Relaxed structures from a DFT study of anatase TiO2 with 2 B for Ti and 1 O vacancy in 8 formula units; lowest arrangement found, stress-free

They can include metastable forms, forms that only their symmetry keeps from distorting, and reference structures, such as a clean host or a free molecule. Many lattices were held, and may come from another functional. Learned potentials proposed many of the starting structures, and made any amorphous part.

A crystal, started in the anatase structure (2 B, 15 O and 6 Ti atoms), relaxed in PBEsol with the lattice free:
23
Lattice="3.7009 3.8178 0.0721 3.7288 -3.8466 0.1388 -0.2626 0.0827 -9.5444" pbc="T T T"
Ti -0.185 0.13 -9.333
Ti 3.731 0.137 -9.326
O 3.59 -1.812 -8.975
O 3.49 1.983 -9.009
O -0.062 0.114 -7.518
O 3.436 0.105 -7.417
Ti 3.508 -1.767 -6.964
Ti 3.523 2.012 -6.981
O 5.362 -1.68 -6.558
O 5.35 1.869 -6.592
O 3.444 -2.017 -5.029
O 3.471 2.125 -5.042
O 1.754 0.035 -4.758
Ti 1.612 1.747 -4.711
Ti 5.316 2.009 -4.443
O 5.01 0.173 -3.87
B 4.642 -0.569 -2.795
O 5.096 -1.842 -2.711
O 1.758 -1.364 -2.664
B 2.325 -0.557 -1.776
O 3.682 -0.112 -1.847
O 1.83 -0.119 -0.564
O 5.747 0.036 -0.127

A crystal, started in the anatase structure (2 B, 15 O and 6 Ti atoms), relaxed in r2SCAN+rVV10 with the lattice free:
23
Lattice="3.6983 3.8125 0.0823 3.7194 -3.8336 0.0961 -0.2235 0.0174 -9.4361" pbc="T T T"
Ti 3.745 0.13 -9.268
Ti 3.56 -3.715 -9.176
O 3.634 -1.827 -8.923
O 3.489 1.961 -8.935
O -0.032 0.081 -7.451
O 3.456 0.077 -7.354
Ti 3.53 -1.799 -6.91
Ti 3.544 1.983 -6.906
O 5.383 -1.702 -6.5
O 5.372 1.831 -6.532
O 3.476 -2.117 -4.983
O 3.512 2.111 -4.955
O 1.875 -0.018 -4.676
Ti 1.657 1.691 -4.617
Ti 5.347 1.951 -4.38
O 5.043 0.088 -3.857
B 4.629 -0.618 -2.779
O 5.053 -1.894 -2.662
O 1.734 -1.452 -2.595
O 3.646 -0.121 -1.888
B 2.306 -0.593 -1.767
O 1.832 -0.104 -0.572
O 5.723 0.109 -0.204

A crystal, started in the anatase structure (2 B, 15 O and 6 Ti atoms), relaxed in LDA with the lattice free:
23
Lattice="3.6709 3.7759 0.0735 3.6911 -3.7963 0.0997 -0.2159 0.0324 -9.4008" pbc="T T T"
Ti 3.712 0.127 -9.228
Ti 3.539 -3.679 -9.124
O 3.601 -1.799 -8.884
O 3.471 1.954 -8.901
O -0.026 0.093 -7.414
O 3.422 0.088 -7.326
Ti 3.504 -1.772 -6.884
Ti 3.515 1.972 -6.888
O 5.343 -1.663 -6.482
O 5.333 1.821 -6.504
O 3.456 -2.069 -4.97
O 3.484 2.093 -4.956
O 1.835 -0.004 -4.67
Ti 1.644 1.7 -4.614
Ti 5.308 1.94 -4.39
O 5.007 0.101 -3.842
B 4.615 -0.609 -2.761
O 5.051 -1.878 -2.656
O 1.735 -1.415 -2.616
O 3.639 -0.125 -1.862
B 2.296 -0.574 -1.767
O 1.818 -0.103 -0.568
O 5.676 0.093 -0.189
